Relaxed structures: Cr(110) on Mo-ended MoC(0001) (tungsten carbide structure)

The metal film is strained to fit the substrate, and the learned potential PET-MAD placed it. DFT then relaxed the substrate's upper half and the film's two nearest planes, with the rest of the film rigid.

The strained film alone (48 Cr atoms), relaxed in r2SCAN+rVV10:
48
Lattice="4.3589 2.5166 0 -7.2649 12.5832 0 0 0 25.9365" pbc="T T F"
Cr 1.357 0.829 14.493
Cr 3.537 2.088 14.493
Cr 0.873 3.346 14.493
Cr -1.791 4.604 14.493
Cr 3.052 4.605 14.493
Cr 0.389 5.863 14.493
Cr -2.275 7.121 14.493
Cr -0.096 8.379 14.493
Cr -2.76 9.638 14.493
Cr -5.423 10.896 14.493
Cr -0.58 10.896 14.493
Cr -3.244 12.154 14.493
Cr 0.025 1.459 16.583
Cr 2.205 2.717 16.583
Cr -0.459 3.975 16.583
Cr 1.72 5.234 16.583
Cr -0.944 6.492 16.583
Cr -3.607 7.75 16.583
Cr 1.236 7.75 16.583
Cr -1.428 9.008 16.583
Cr -4.092 10.267 16.583
Cr -1.912 11.525 16.583
Cr -4.576 12.783 16.583
Cr -2.397 14.042 16.583
Cr 1.357 0.829 18.676
Cr 3.536 2.088 18.676
Cr 0.873 3.346 18.676
Cr -1.791 4.604 18.676
Cr 3.052 4.604 18.676
Cr 0.388 5.863 18.676
Cr -2.276 7.121 18.676
Cr -0.096 8.379 18.676
Cr -2.76 9.638 18.676
Cr -5.424 10.896 18.676
Cr -0.581 10.896 18.676
Cr -3.244 12.154 18.676
Cr 0.025 1.458 20.759
Cr 2.204 2.717 20.759
Cr -0.459 3.975 20.759
Cr 1.72 5.234 20.759
Cr -0.944 6.492 20.759
Cr -3.607 7.75 20.759
Cr 1.236 7.75 20.759
Cr -1.428 9.008 20.759
Cr -4.092 10.267 20.759
Cr -1.912 11.525 20.759
Cr -4.576 12.783 20.759
Cr -2.397 14.042 20.759

The substrate's slab alone (30 C and 30 Mo atoms), relaxed in r2SCAN+rVV10:
60
Lattice="4.3589 2.5166 0 -7.2649 12.5832 0 0 0 25.9365" pbc="T T F"
C 1.454 0.84 5.5
C 0.001 3.357 5.5
C 2.907 3.357 5.5
C -1.452 5.873 5.5
C 1.454 5.873 5.5
C -2.905 8.39 5.5
C 0.001 8.39 5.5
C -4.358 10.907 5.5
C -1.452 10.907 5.5
C -2.905 13.423 5.5
Mo 0 0.001 6.581
Mo -1.453 2.518 6.581
Mo 1.453 2.518 6.581
Mo -2.906 5.034 6.581
Mo 0 5.034 6.581
Mo -4.359 7.551 6.581
Mo -1.453 7.551 6.581
Mo -5.812 10.068 6.581
Mo -2.906 10.068 6.581
Mo -4.359 12.584 6.581
C 1.453 0.839 8.069
C 0 3.356 8.069
C 2.906 3.356 8.069
C -1.453 5.872 8.069
C 1.453 5.872 8.069
C -2.906 8.389 8.069
C 0 8.389 8.069
C -4.359 10.905 8.069
C -1.453 10.905 8.069
C -2.906 13.422 8.069
Mo 0.001 0 9.431
Mo -1.453 2.517 9.432
Mo 1.453 2.517 9.432
Mo -2.906 5.033 9.432
Mo 0.001 5.033 9.431
Mo -4.359 7.55 9.432
Mo -1.452 7.55 9.431
Mo -5.811 10.067 9.431
Mo -2.906 10.067 9.432
Mo -4.359 12.583 9.432
C 1.453 0.839 10.894
C -0.002 3.358 10.894
C 2.907 3.354 10.895
C -1.452 5.873 10.892
C 1.455 5.871 10.893
C -2.905 8.387 10.895
C 0 8.389 10.894
C -4.357 10.905 10.893
C -1.455 10.908 10.894
C -2.905 13.423 10.892
Mo -1.454 2.521 12.214
Mo 1.456 2.512 12.215
Mo -0.001 5.038 12.214
Mo -4.356 7.545 12.215
Mo -1.452 7.546 12.215
Mo 1.451 7.549 12.215
Mo -5.812 10.071 12.214
Mo -2.907 10.07 12.214
Mo -4.361 12.583 12.215
Mo -2.904 15.096 12.215
